Relaxed point defects in BiVO4 (Pbcn)

Each is one defect in a periodic cell, named by the atoms that it adds and removes. Nearby atoms may have rearranged, and its site needn't be the most stable one. Unless it was free, the lattice is the bulk crystal's, which may come from another functional.

O in place of one V atom (Bi16O65V15, charge -5), loosely relaxed in r2SCAN:
96
Lattice="0 0 -10.6134 10.0459 0 -5.3067 0 -11.9791 0" pbc="T T T"
O 8.269 -7.702 -14.537
Bi 9.868 -9.356 -14.433
O 6.272 -0.386 -13.785
O 6.136 -6.272 -13.749
O 8.317 -2.335 -13.591
O 7.034 -9.629 -13.141
O 5.82 -3.606 -13.107
O 8.778 -11.684 -12.755
O 8.635 -5.376 -12.845
O 9.922 -8.134 -12.569
Bi 7.861 -7.407 -12.232
V 7.595 -10.727 -11.954
V 5.038 -4.654 -11.994
Bi 5.073 -1.41 -11.975
V 2.546 -10.77 -11.943
Bi 2.377 -7.48 -11.72
O 1.366 -11.701 -11.079
O 6.234 -11.533 -11.142
O 1.308 -5.539 -11.061
O 6.244 -5.527 -11.048
O 3.337 -9.715 -10.855
O 9.374 -3.745 -10.893
O 4.333 -3.552 -10.927
O 8.334 -9.745 -10.788
O 5.752 -8.363 -10.431
O 0.923 -8.222 -10.41
O 6.866 -2.333 -10.445
O 1.714 -2.311 -10.312
O 3.856 -0.447 -10.209
O 3.646 -6.496 -10.099
O 8.747 -6.496 -10.144
O 8.861 -0.427 -10.109
Bi 5.049 -10.54 -9.35
Bi 7.535 -4.679 -9.387
V 5.038 -7.325 -9.32
V 2.565 -1.274 -9.269
V 7.604 -1.337 -9.281
Bi 2.443 -4.655 -9.235
V 10.008 -7.241 -9.143
O 6.314 -6.416 -8.467
O 6.324 -0.463 -8.429
O 4.389 -8.408 -8.217
O 1.135 -5.949 -8.174
O 8.323 -2.386 -8.186
O 3.392 -2.339 -8.236
O 1.417 -0.456 -8.241
O 9.285 -8.325 -8.074
O 6.83 -9.764 -7.875
O 1.918 -9.694 -7.863
O 5.823 -3.67 -7.806
O 0.813 -3.454 -7.713
O 3.894 -11.599 -7.557
O 3.779 -5.576 -7.559
O 8.895 -11.605 -7.531
O 8.744 -5.641 -7.476
Bi 1.943 -7.407 -6.785
V 0.083 -4.687 -6.794
V 2.54 -10.786 -6.735
V 7.553 -10.768 -6.721
V 5.013 -4.708 -6.72
Bi 5.065 -1.467 -6.69
Bi 0.039 -1.372 -6.691
Bi 7.433 -7.441 -6.607
O 6.236 -11.556 -5.818
O 1.196 -11.521 -5.785
O 6.231 -5.611 -5.819
O 8.241 -9.644 -5.687
O 1.193 -5.585 -5.651
O 3.264 -9.806 -5.569
O 4.268 -3.655 -5.612
O 9.306 -3.772 -5.541
O 5.702 -8.299 -5.152
O 1.795 -2.295 -5.099
O 6.75 -2.326 -5.135
O 8.762 -0.455 -4.973
O 3.829 -0.438 -4.907
O 0.863 -8.295 -4.806
O 8.54 -6.571 -4.808
O 3.646 -6.41 -4.769
Bi 5.032 -10.563 -4.07
V 7.548 -1.272 -4.051
Bi 0.039 -10.587 -3.988
V 4.951 -7.272 -3.997
Bi 7.445 -4.583 -4.008
V 2.552 -1.279 -3.992
Bi 2.498 -4.661 -3.94
O 1.265 -0.417 -3.141
O 1.177 -6.282 -2.966
O 4.319 -8.396 -2.914
O 3.29 -2.319 -2.88
O 1.744 -9.728 -2.392
O 0.75 -3.65 -2.444
O 3.812 -11.598 -2.279
O 3.699 -5.474 -2.158
V 0.032 -4.753 -1.376
Bi 0.062 -1.371 -1.232

O in place of one V atom (Bi16O65V15, charge +2, atomic moments summing to 0.9 μB), loosely relaxed in r2SCAN:
96
Lattice="0 0 -10.6134 10.0459 0 -5.3067 0 -11.9791 0" pbc="T T T"
V 7.537 -1.347 -14.58
O 6.243 -6.344 -13.723
O 6.251 -0.438 -13.744
O 9.44 -8.389 -13.642
O 8.27 -2.368 -13.458
O 6.847 -9.645 -13.075
O 5.77 -3.662 -13.095
O 8.721 -5.609 -12.872
O 8.837 -11.593 -12.807
V 5.032 -4.695 -11.989
Bi 5.039 -1.424 -11.997
V 7.543 -10.682 -11.944
Bi 7.454 -7.318 -11.89
Bi 10.022 -1.523 -11.907
O 6.22 -11.526 -11.104
O 1.262 -5.657 -11.068
O 1.228 -11.621 -11.011
O 6.289 -5.581 -11.044
O 8.284 -9.62 -10.86
O 9.316 -3.797 -10.889
O 4.311 -3.638 -10.911
O 3.219 -9.692 -10.813
O 5.712 -8.281 -10.415
O 1.765 -2.328 -10.421
O 6.823 -2.28 -10.436
O 3.695 -6.416 -10.185
O 8.73 -6.416 -10.187
O 3.796 -0.413 -10.197
O 8.798 -0.351 -10.153
O 0.783 -8.379 -10.023
Bi 4.934 -10.637 -9.374
Bi 7.598 -4.462 -9.391
V 4.967 -7.279 -9.279
Bi 2.414 -4.692 -9.294
V 2.53 -1.325 -9.299
V 7.526 -1.231 -9.3
Bi 0.05 -10.792 -9.201
O 0.048 -7.671 -9.212
V 9.973 -7.186 -9.187
O 6.364 -6.501 -8.375
O 6.24 -0.365 -8.446
O 1.226 -0.555 -8.326
O 4.209 -8.338 -8.233
O 3.305 -2.363 -8.237
O 8.294 -2.291 -8.219
O 1.262 -6.169 -8.095
O 9.209 -8.124 -7.956
O 5.78 -3.644 -7.811
O 0.728 -3.606 -7.736
O 1.701 -9.715 -7.646
O 3.818 -5.653 -7.598
O 8.728 -5.5 -7.638
O 3.758 -11.599 -7.544
O 8.778 -11.495 -7.449
O 6.94 -9.308 -7.445
V 0.043 -4.807 -6.755
Bi 7.461 -7.286 -6.729
V 4.996 -4.656 -6.715
Bi 5.05 -1.371 -6.663
V 2.527 -10.741 -6.57
Bi 2.487 -7.323 -6.628
V 7.637 -10.592 -6.476
O 6.3 -11.506 -5.79
O 6.245 -5.54 -5.816
O 1.253 -11.606 -5.659
O 1.305 -5.556 -5.686
O 4.206 -3.614 -5.643
O 3.3 -9.692 -5.505
O 9.337 -3.747 -5.531
O 8.441 -9.778 -5.248
O 5.885 -8.163 -5.245
O 8.559 -6.555 -5.152
O 6.809 -2.358 -5.101
O 1.724 -2.301 -5.064
O 0.687 -8.294 -4.885
O 3.748 -6.323 -4.881
O 3.807 -0.391 -4.899
O 8.86 -0.508 -4.832
V 5.05 -7.212 -4.08
Bi 7.588 -4.71 -4.076
Bi 0.007 -10.603 -3.975
Bi 5.034 -10.596 -3.977
Bi 2.5 -4.51 -4.019
V 2.494 -1.215 -4.006
O 1.242 -6.292 -3.069
O 4.315 -8.304 -3.022
O 1.221 -0.385 -3.048
O 3.263 -2.256 -2.922
O 1.698 -9.656 -2.366
O 0.771 -3.654 -2.395
O 3.788 -11.526 -2.242
O 3.708 -5.564 -2.223
Bi 2.553 -7.281 -1.413
V 0.007 -4.765 -1.365
V 2.485 -10.721 -1.327
Bi 0.015 -1.46 -1.322

O in place of one V atom (Bi16O65V15, charge -2, atomic moments summing to 0.9 μB), loosely relaxed in r2SCAN:
96
Lattice="0 0 -10.6134 10.0459 0 -5.3067 0 -11.9791 0" pbc="T T T"
Bi 10.035 -10.672 -14.601
O 10.043 -7.681 -14.595
O 6.316 -6.389 -13.785
O 9.294 -8.442 -13.743
O 6.227 -0.413 -13.728
O 8.252 -2.32 -13.49
O 6.799 -9.674 -13.104
O 5.689 -3.618 -13.069
O 8.724 -5.557 -12.883
O 8.779 -11.621 -12.848
V 7.528 -10.708 -11.978
Bi 7.488 -7.35 -11.967
V 2.504 -10.706 -11.911
Bi 2.551 -7.349 -11.927
V 5.019 -4.667 -11.944
Bi 10.022 -1.487 -11.947
Bi 5.015 -1.384 -11.945
O 6.239 -11.53 -11.074
O 6.328 -5.575 -11.14
O 1.246 -11.615 -11.044
O 1.319 -5.551 -11.009
O 8.313 -9.646 -10.923
O 9.36 -3.839 -10.895
O 3.234 -9.672 -10.783
O 4.347 -3.62 -10.819
O 6.853 -2.264 -10.456
O 5.776 -8.262 -10.433
O 1.785 -2.32 -10.4
O 0.725 -8.441 -10.158
O 8.687 -6.49 -10.233
O 3.799 -0.405 -10.163
O 8.804 -0.353 -10.167
O 3.724 -6.388 -10.107
Bi 7.675 -4.581 -9.422
Bi 5.017 -10.559 -9.26
Bi 10.037 -10.592 -9.295
V 5.048 -7.249 -9.273
V 10.042 -7.23 -9.293
V 2.525 -1.294 -9.286
V 7.548 -1.251 -9.296
Bi 2.459 -4.647 -9.21
O 6.332 -6.359 -8.458
O 1.219 -0.508 -8.359
O 6.241 -0.434 -8.419
O 4.339 -8.332 -8.195
O 9.314 -8.292 -8.202
O 3.301 -2.32 -8.188
O 8.334 -2.322 -8.237
O 1.273 -6.001 -7.963
O 6.815 -9.713 -7.79
O 8.824 -5.61 -7.752
O 1.709 -9.689 -7.709
O 5.814 -3.589 -7.701
O 0.718 -3.524 -7.745
O 8.819 -11.612 -7.532
O 3.78 -11.549 -7.525
O 3.825 -5.586 -7.516
V 0.098 -4.817 -6.817
V 7.55 -10.72 -6.653
Bi 7.596 -7.248 -6.694
V 2.483 -10.716 -6.619
Bi 2.447 -7.247 -6.586
V 5.02 -4.639 -6.639
Bi 5.016 -1.437 -6.641
V 9.943 -4.815 -6.463
O 6.25 -11.547 -5.75
O 6.22 -5.583 -5.764
O 1.209 -11.606 -5.744
O 8.329 -9.693 -5.565
O 4.222 -3.593 -5.576
O 3.222 -9.71 -5.483
O 1.218 -5.608 -5.528
O 9.318 -3.524 -5.535
O 8.769 -6.002 -5.316
O 0.723 -8.292 -5.077
O 5.695 -8.332 -5.078
O 6.737 -2.323 -5.089
O 1.707 -2.322 -5.04
O 8.81 -0.505 -4.918
O 3.789 -0.43 -4.857
O 3.709 -6.358 -4.819
Bi 7.583 -4.649 -4.071
Bi 5.013 -10.559 -4.017
V 4.989 -7.249 -4.001
V 2.487 -1.252 -3.978
V 7.507 -1.295 -3.989
Bi 2.369 -4.581 -3.86
O 1.227 -0.357 -3.111
O 1.352 -6.491 -3.047
O 4.258 -8.261 -2.841
O 3.186 -2.265 -2.818
O 1.724 -9.644 -2.354
O 0.677 -3.836 -2.385
O 3.792 -11.531 -2.201
O 3.714 -5.577 -2.139
Bi 0.008 -1.488 -1.334

O in place of one V atom (Bi16O65V15, charge -4, atomic moments summing to 0.9 μB), loosely relaxed in r2SCAN:
96
Lattice="0 0 -10.6134 10.0459 0 -5.3067 0 -11.9791 0" pbc="T T T"
O 8.45 -7.598 -14.498
Bi 9.992 -9.545 -14.436
O 6.275 -0.372 -13.77
O 6.169 -6.304 -13.739
O 8.306 -2.329 -13.573
O 7.016 -9.613 -13.151
O 5.822 -3.613 -13.104
O 8.616 -5.374 -12.828
O 8.777 -11.666 -12.748
O 9.87 -8.169 -12.67
Bi 7.806 -7.395 -12.125
V 7.582 -10.707 -11.962
V 5.027 -4.66 -11.984
Bi 5.059 -1.395 -11.979
V 2.541 -10.769 -11.949
Bi 2.353 -7.497 -11.716
O 1.344 -11.672 -11.072
O 6.227 -11.522 -11.141
O 1.272 -5.559 -11.066
O 6.241 -5.529 -11.035
O 3.346 -9.717 -10.868
O 9.356 -3.753 -10.869
O 4.325 -3.558 -10.924
O 8.316 -9.707 -10.804
O 5.749 -8.359 -10.446
O 0.949 -8.265 -10.362
O 6.858 -2.335 -10.436
O 1.723 -2.304 -10.317
O 8.735 -6.494 -10.16
O 3.848 -0.439 -10.203
O 3.636 -6.491 -10.112
O 8.847 -0.405 -10.1
Bi 5.042 -10.56 -9.357
Bi 7.54 -4.629 -9.38
V 5.017 -7.329 -9.337
V 2.563 -1.274 -9.257
V 7.591 -1.321 -9.279
V 10.027 -7.246 -9.196
Bi 2.423 -4.663 -9.24
O 6.316 -6.444 -8.476
O 6.308 -0.448 -8.432
O 1.385 -0.469 -8.256
O 4.368 -8.407 -8.234
O 1.107 -5.95 -8.196
O 8.309 -2.37 -8.184
O 3.381 -2.344 -8.225
O 9.292 -8.317 -8.112
O 1.917 -9.715 -7.868
O 6.832 -9.713 -7.822
O 5.821 -3.695 -7.799
O 0.794 -3.454 -7.702
O 3.88 -11.623 -7.553
O 3.777 -5.587 -7.559
O 8.886 -11.582 -7.504
O 8.742 -5.635 -7.482
Bi 7.416 -7.471 -6.758
Bi 1.949 -7.391 -6.837
V 0.059 -4.685 -6.784
V 2.557 -10.793 -6.712
V 7.567 -10.738 -6.676
V 5.023 -4.734 -6.703
Bi 5.061 -1.477 -6.679
Bi 0.035 -1.38 -6.682
O 6.255 -11.554 -5.802
O 1.208 -11.521 -5.782
O 6.268 -5.633 -5.824
O 1.179 -5.605 -5.666
O 3.283 -9.788 -5.584
O 8.256 -9.614 -5.64
O 4.29 -3.671 -5.596
O 9.295 -3.754 -5.532
O 5.764 -8.314 -5.141
O 1.794 -2.294 -5.101
O 6.752 -2.316 -5.111
O 0.841 -8.316 -4.88
O 3.828 -0.437 -4.913
O 8.774 -0.444 -4.948
O 8.548 -6.607 -4.777
O 3.688 -6.399 -4.792
Bi 5.039 -10.55 -4.057
Bi 0.037 -10.594 -3.978
V 4.978 -7.281 -4.011
Bi 2.503 -4.669 -3.956
Bi 7.403 -4.518 -3.957
V 2.551 -1.279 -3.994
V 7.549 -1.253 -4.036
O 1.265 -0.411 -3.135
O 1.192 -6.309 -3.011
O 4.317 -8.397 -2.937
O 3.296 -2.321 -2.889
O 1.747 -9.718 -2.396
O 0.748 -3.65 -2.446
O 3.808 -11.602 -2.277
O 3.707 -5.475 -2.168
V 0.012 -4.734 -1.373
Bi 0.068 -1.368 -1.229

O in place of one Bi atom (Bi15O65V16, charge +1), loosely relaxed in r2SCAN:
96
Lattice="0 0 -10.6134 10.0459 0 -5.3067 0 -11.9791 0" pbc="T T T"
O 9.758 -11.309 -15.16
Bi 7.561 -4.652 -14.578
V 7.519 -1.206 -14.359
O 6.355 -6.449 -13.717
O 6.052 -0.591 -13.67
O 9.274 -8.26 -13.455
O 8.216 -2.433 -13.452
O 6.753 -9.713 -13.051
O 5.759 -3.68 -12.993
O 8.511 -11.9 -12.9
O 8.755 -5.558 -12.832
V 7.507 -10.774 -11.973
Bi 7.628 -7.461 -12.02
Bi 2.471 -7.42 -11.857
V 5.019 -4.749 -11.91
Bi 4.934 -1.443 -11.879
V 2.493 -10.725 -11.84
O 1.333 -5.55 -11.064
O 1.413 -11.857 -11.004
O 6.209 -11.551 -11.038
O 8.401 -9.734 -10.951
O 6.302 -5.602 -11.033
O 3.28 -9.629 -10.792
O 4.244 -3.71 -10.802
O 9.306 -3.659 -10.828
O 0.799 -8.247 -10.455
O 5.776 -8.338 -10.391
O 1.747 -2.405 -10.427
O 6.756 -2.297 -10.387
O 3.737 -6.409 -10.186
O 8.811 -6.361 -10.219
O 3.759 -0.353 -10.153
O 8.766 -0.364 -10.165
V 2.424 -1.26 -9.354
Bi 4.98 -10.513 -9.287
Bi 9.991 -10.547 -9.32
V 0.022 -7.316 -9.287
V 5.056 -7.249 -9.324
Bi 7.549 -4.625 -9.333
Bi 2.529 -4.547 -9.273
V 7.504 -1.247 -9.296
O 1.302 -6.426 -8.397
O 6.334 -6.384 -8.427
O 1.174 -0.503 -8.374
O 6.233 -0.403 -8.381
O 3.257 -2.267 -8.257
O 4.3 -8.265 -8.193
O 9.256 -8.28 -8.231
O 8.318 -2.309 -8.228
O 6.739 -9.645 -7.857
O 0.747 -3.682 -7.736
O 5.816 -3.618 -7.698
O 1.859 -9.524 -7.622
O 8.792 -11.578 -7.499
O 3.805 -11.502 -7.488
O 8.785 -5.594 -7.538
O 3.765 -5.51 -7.514
V 7.506 -10.634 -6.71
Bi 2.533 -7.374 -6.681
V 2.495 -10.659 -6.603
Bi 7.56 -7.382 -6.64
V 0.009 -4.71 -6.62
V 5.06 -4.675 -6.617
Bi 0.002 -1.347 -6.64
Bi 5.052 -1.319 -6.62
O 1.15 -11.539 -5.763
O 6.333 -5.58 -5.758
O 6.289 -11.482 -5.707
O 8.256 -9.512 -5.711
O 1.306 -5.561 -5.741
O 9.291 -3.729 -5.522
O 4.367 -3.646 -5.465
O 3.246 -9.685 -5.412
O 0.783 -8.278 -5.054
O 5.738 -8.302 -5.093
O 1.828 -2.347 -5.119
O 7.008 -2.047 -5.112
O 3.774 -6.368 -4.852
O 8.794 -6.4 -4.879
O 3.77 -0.389 -4.871
O 8.989 -0.294 -4.838
Bi 4.933 -10.503 -3.976
V 5.023 -7.268 -3.967
V 0.015 -7.228 -3.982
Bi 2.572 -4.641 -3.992
V 2.52 -1.3 -4.004
O 1.128 -0.527 -3.154
O 1.283 -6.369 -3.053
O 4.256 -8.355 -2.905
O 3.259 -2.32 -2.874
O 0.705 -3.613 -2.406
O 1.638 -9.717 -2.277
O 3.705 -11.558 -2.212
O 3.793 -5.631 -2.224
Bi 0.008 -1.562 -1.549
V 0.006 -4.746 -1.314

O in place of one Bi atom (Bi15O65V16, charge -1), loosely relaxed in r2SCAN:
96
Lattice="0 0 -10.6134 10.0459 0 -5.3067 0 -11.9791 0" pbc="T T T"
O 9.017 -10.837 -15.294
Bi 7.585 -4.572 -14.548
V 7.507 -1.194 -14.448
O 6.367 -6.433 -13.701
O 6.085 -0.523 -13.7
O 9.245 -8.223 -13.474
O 8.292 -2.381 -13.519
O 6.767 -9.69 -13.058
O 5.804 -3.692 -12.976
O 8.516 -11.876 -12.871
O 8.759 -5.545 -12.814
V 7.509 -10.759 -11.977
Bi 7.626 -7.453 -12.008
Bi 10.027 -1.346 -12.032
V 2.484 -10.74 -11.912
Bi 2.485 -7.419 -11.856
V 5.044 -4.746 -11.896
Bi 4.945 -1.399 -11.881
O 1.401 -11.816 -11.146
O 6.178 -11.517 -11.045
O 6.314 -5.611 -11.008
O 1.353 -5.526 -11.048
O 8.38 -9.723 -10.939
O 3.265 -9.678 -10.779
O 4.281 -3.706 -10.789
O 9.293 -3.674 -10.812
O 0.729 -8.205 -10.489
O 5.783 -8.343 -10.368
O 1.794 -2.416 -10.363
O 6.726 -2.233 -10.279
O 8.828 -6.358 -10.208
O 8.78 -0.375 -10.186
O 3.77 -6.417 -10.149
O 3.828 -0.42 -10.108
Bi 4.858 -10.528 -9.396
V 0.027 -7.277 -9.281
V 5.088 -7.249 -9.289
Bi 7.57 -4.565 -9.319
Bi 2.555 -4.539 -9.264
V 2.471 -1.3 -9.268
V 7.585 -1.228 -9.228
O 1.328 -6.439 -8.384
O 6.4 -6.417 -8.386
O 1.205 -0.544 -8.39
O 4.335 -8.264 -8.166
O 9.301 -8.266 -8.241
O 3.269 -2.351 -8.179
O 8.368 -2.338 -8.224
O 6.405 -0.272 -8.213
O 6.853 -9.615 -7.738
O 1.876 -9.502 -7.676
O 0.749 -3.697 -7.702
O 5.822 -3.666 -7.718
O 8.849 -11.623 -7.608
O 3.73 -11.57 -7.533
O 3.804 -5.553 -7.494
O 8.795 -5.558 -7.519
V 7.357 -10.93 -6.897
V 2.48 -10.657 -6.656
Bi 2.547 -7.408 -6.665
Bi 7.609 -7.277 -6.637
V 0.011 -4.724 -6.588
V 5.077 -4.697 -6.614
Bi 4.937 -1.37 -6.589
O 1.135 -11.51 -5.831
O 6.065 -11.508 -5.787
O 6.375 -5.584 -5.76
O 1.316 -5.579 -5.721
O 8.243 -9.998 -5.561
O 3.266 -9.704 -5.463
O 4.366 -3.652 -5.485
O 9.319 -3.673 -5.503
O 0.795 -8.291 -5.095
O 5.783 -8.328 -5.059
O 1.826 -2.405 -5.097
O 6.884 -2.145 -5.081
O 8.683 -0.24 -5.004
O 8.829 -6.316 -4.853
O 3.739 -0.427 -4.87
O 3.814 -6.37 -4.838
Bi 0.005 -10.559 -4.047
Bi 4.938 -10.521 -4.013
V 5.054 -7.278 -3.952
V 0.047 -7.233 -4.006
Bi 2.575 -4.631 -3.957
V 2.506 -1.343 -3.989
O 1.16 -0.498 -3.206
O 1.313 -6.393 -3.068
O 4.277 -8.33 -2.879
O 3.254 -2.345 -2.841
O 1.697 -9.713 -2.387
O 0.763 -3.641 -2.39
O 3.752 -11.581 -2.203
O 3.79 -5.61 -2.188
Bi 0.089 -1.403 -1.404
V 0.036 -4.701 -1.289

O in place of one Bi atom (Bi15O65V16, charge -3), loosely relaxed in r2SCAN:
96
Lattice="0 0 -10.6134 10.0459 0 -5.3067 0 -11.9791 0" pbc="T T T"
O 9.269 -0.826 -15.236
Bi 7.551 -4.558 -14.573
V 7.549 -1.272 -14.512
O 6.337 -6.416 -13.733
O 6.13 -0.46 -13.748
O 9.277 -8.211 -13.442
O 8.213 -2.436 -13.427
O 6.789 -9.664 -13.093
O 5.751 -3.69 -13.089
O 8.746 -5.525 -12.841
O 8.595 -11.832 -12.744
V 7.534 -10.721 -11.978
Bi 7.594 -7.449 -12.021
V 5.018 -4.717 -11.962
V 2.528 -10.708 -11.883
Bi 2.464 -7.459 -11.868
Bi 5.012 -1.342 -11.929
O 1.456 -11.79 -11.101
O 6.236 -11.53 -11.057
O 1.302 -5.562 -11.053
O 6.296 -5.575 -11.094
O 8.357 -9.677 -10.919
O 3.288 -9.631 -10.792
O 4.262 -3.687 -10.85
O 9.335 -3.689 -10.818
O 5.797 -8.305 -10.399
O 0.788 -8.234 -10.443
O 6.813 -2.325 -10.42
O 1.753 -2.365 -10.284
O 3.722 -6.428 -10.167
O 8.774 -6.393 -10.217
O 3.877 -0.431 -10.106
O 8.822 -0.393 -10.062
Bi 5.056 -10.558 -9.252
Bi 10.029 -10.582 -9.265
V 0.006 -7.287 -9.302
V 5.049 -7.249 -9.317
Bi 7.534 -4.575 -9.331
Bi 2.515 -4.547 -9.279
V 7.548 -1.31 -9.274
V 2.551 -1.273 -9.233
O 6.293 -6.334 -8.468
O 1.281 -6.398 -8.398
O 6.273 -0.444 -8.398
O 4.354 -8.27 -8.152
O 9.297 -8.244 -8.185
O 3.37 -2.358 -8.197
O 8.292 -2.377 -8.203
O 1.426 -0.457 -8.208
O 6.917 -9.735 -7.897
O 1.855 -9.512 -7.705
O 0.784 -3.681 -7.725
O 5.809 -3.655 -7.737
O 8.768 -5.566 -7.559
O 3.835 -11.5 -7.509
O 3.741 -5.543 -7.502
O 8.907 -11.574 -7.355
V 2.464 -10.666 -6.683
Bi 2.523 -7.422 -6.666
Bi 0.015 -1.317 -6.704
V 7.578 -10.632 -6.59
Bi 7.537 -7.386 -6.643
V 0.015 -4.716 -6.63
V 5.035 -4.679 -6.636
Bi 5.036 -1.304 -6.642
O 6.094 -11.356 -5.856
O 1.121 -11.467 -5.77
O 6.292 -5.565 -5.763
O 8.168 -9.385 -5.652
O 1.285 -5.59 -5.74
O 9.312 -3.702 -5.551
O 3.218 -9.688 -5.505
O 4.316 -3.643 -5.511
O 0.773 -8.282 -5.061
O 5.707 -8.274 -5.106
O 1.804 -2.334 -5.1
O 6.853 -2.209 -5.112
O 8.765 -6.408 -4.899
O 3.774 -0.392 -4.875
O 3.726 -6.38 -4.841
O 8.286 -11.728 -4.73
Bi 5.022 -10.56 -4.003
V 0.007 -7.225 -3.99
V 5.005 -7.246 -3.967
Bi 2.523 -4.6 -3.964
V 2.521 -1.278 -4
O 1.226 -0.395 -3.189
O 1.277 -6.37 -3.08
O 4.276 -8.302 -2.871
O 3.241 -2.297 -2.851
O 1.712 -9.683 -2.36
O 0.782 -3.695 -2.438
O 3.804 -11.546 -2.186
O 3.753 -5.594 -2.223
V 0.013 -4.736 -1.344
Bi 0.139 -1.392 -1.326

O in place of one Bi atom (Bi15O65V16, charge -5), loosely relaxed in r2SCAN:
96
Lattice="0 0 -10.6134 10.0459 0 -5.3067 0 -11.9791 0" pbc="T T T"
O 10.042 -10.65 -14.593
O 6.156 -0.429 -13.754
O 6.318 -6.424 -13.711
O 8.33 -2.419 -13.588
O 9.271 -8.186 -13.435
O 6.756 -9.65 -13.101
O 5.798 -3.682 -13.041
O 8.569 -11.842 -12.811
O 8.759 -5.527 -12.844
V 7.536 -10.728 -12.012
Bi 7.595 -7.47 -12.038
V 2.513 -10.727 -11.876
Bi 2.45 -7.471 -11.852
V 5.024 -4.72 -11.947
Bi 5.023 -1.333 -11.943
O 1.479 -11.835 -11.07
O 6.237 -11.536 -11.069
O 6.286 -5.582 -11.051
O 1.291 -5.526 -11.046
O 8.366 -9.686 -10.941
O 3.292 -9.645 -10.79
O 4.253 -3.683 -10.849
O 9.295 -3.686 -10.825
O 0.775 -8.185 -10.468
O 5.799 -8.314 -10.394
O 6.802 -2.308 -10.415
O 1.721 -2.418 -10.297
O 3.727 -6.426 -10.179
O 8.766 -6.391 -10.214
O 3.892 -0.429 -10.133
O 8.821 -0.382 -10.105
Bi 5.016 -10.561 -9.283
V 0.001 -7.261 -9.296
V 5.047 -7.252 -9.312
Bi 7.536 -4.598 -9.315
Bi 2.512 -4.54 -9.279
V 2.541 -1.299 -9.286
V 7.551 -1.284 -9.285
O 1.297 -6.397 -8.391
O 6.322 -6.38 -8.434
O 6.289 -0.42 -8.388
O 4.322 -8.281 -8.171
O 9.269 -8.269 -8.205
O 3.397 -2.373 -8.248
O 8.288 -2.34 -8.198
O 1.42 -0.526 -8.246
O 6.819 -9.689 -7.801
O 1.867 -9.524 -7.686
O 0.809 -3.682 -7.709
O 5.815 -3.675 -7.728
O 8.769 -5.585 -7.556
O 3.858 -11.503 -7.509
O 8.913 -11.501 -7.478
O 3.766 -5.584 -7.525
V 2.489 -10.675 -6.675
Bi 2.508 -7.447 -6.656
V 10.04 -4.711 -6.65
Bi 0.005 -1.292 -6.745
V 7.562 -10.672 -6.606
Bi 7.54 -7.439 -6.617
V 0.008 -4.713 -6.624
V 5.023 -4.705 -6.638
Bi 5.028 -1.361 -6.635
O 1.139 -11.501 -5.792
O 6.198 -11.504 -5.765
O 1.273 -5.591 -5.72
O 6.28 -5.583 -5.748
O 8.18 -9.516 -5.597
O 9.243 -3.681 -5.562
O 3.231 -9.684 -5.484
O 4.233 -3.672 -5.549
O 0.78 -8.269 -5.073
O 5.728 -8.278 -5.108
O 1.76 -2.337 -5.079
O 6.658 -2.369 -5.029
O 8.639 -0.525 -5.018
O 8.752 -6.392 -4.891
O 3.761 -0.415 -4.889
O 3.722 -6.382 -4.844
Bi 0.004 -10.568 -3.984
Bi 5.034 -10.56 -3.99
V 5 -7.251 -3.967
V -0.001 -7.225 -3.986
Bi 2.508 -4.597 -3.956
Bi 7.537 -4.533 -3.997
V 2.499 -1.281 -3.993
V 7.512 -1.297 -3.983
O 1.232 -0.381 -3.165
O 1.277 -6.388 -3.063
O 4.251 -8.314 -2.885
O 3.25 -2.309 -2.868
O 0.756 -3.685 -2.45
O 1.684 -9.686 -2.336
O 3.814 -11.533 -2.203
O 3.759 -5.577 -2.229
Bi 0.007 -1.29 -1.217
